Crystal record: LaGeO2Br (I4mm)

LaGeO2Br was modelled from LaPbO2Br (I4mm; itself a constructed crystal) by replacing Pb by Ge.

Method
VASP relaxed the cell in r2SCAN, with PBE PAW potentials (O, Ge_d, Br, La), a 520 eV cutoff, Gaussian smearing of 0.02 eV. That geometry also served for the hybrid HSE06 (VASP). A copy was also relaxed with PBEsol (VASP).

Computing times, on virtual CPUs of a shared AMD EPYC server
Method | k-points | One run
r2SCAN (VASP) | 7×7×7 | not given
PBEsol (VASP) | 7×7×7 | not given
revTPSS (VASP) | 7×7×7 | not given
TASK (GPAW) | 7×7×7 | 12 min on 2 CPUs
RS-DDH (VASP) | 4×4×4 | not given
HSE06 (VASP) | 4×4×4 | not given
One run is the wall time to compute the 5-atom cell from scratch, at fixed geometry with those k-points, plus any analysis of its bands, orbitals and charges, which differs between methods. One run of RS-DDH (VASP) leaves out the run for its permittivity.

A machine-learned potential finds that this structure, once disturbed, distorts and gains at least 63 meV per atom. The formation energy's elemental references include the Br2 molecule.

Structure
The crystal is tetragonal (I4mm). Its primitive cell in extended XYZ format, in Å:
5
Lattice="0 -3.9415 0 -3.9415 0 0 1.9707 -1.9707 -6.2722" pbc="T T T"
O -1.971 -3.941 -1.033
O 0 -1.971 -1.033
Br 0 -3.941 -3.982
La -1.971 -1.971 -2.297
Ge 0 -3.941 -0.139

La has 4 Br at 3.26 and 4 O at 2.34 Å; Ge has 4 O at 2.16 Å.

Properties
Property | r2SCAN | HSE06 | PBEsol
Band gap (eV) | 2.50 | 3.05 | 1.98
Formation energy (eV/atom) | −2.386 | n/a | −2.266
Volume per atom (Å³) | 19.49 | n/a | 18.39
Harmonic-mean electron mass (m_e) | 0.654 | n/a | 0.571
Harmonic-mean hole mass (m_e) | 1.48 | n/a | 1.25
Highest TO phonon at Γ (cm⁻¹) | n/a | n/a | 437

In r2SCAN the gap is indirect; the valence edge is mainly O p and Ge s; the conduction edge is mainly Ge p.

Stability
At 0 K, r2SCAN finds a vibration that is very soft or unstable.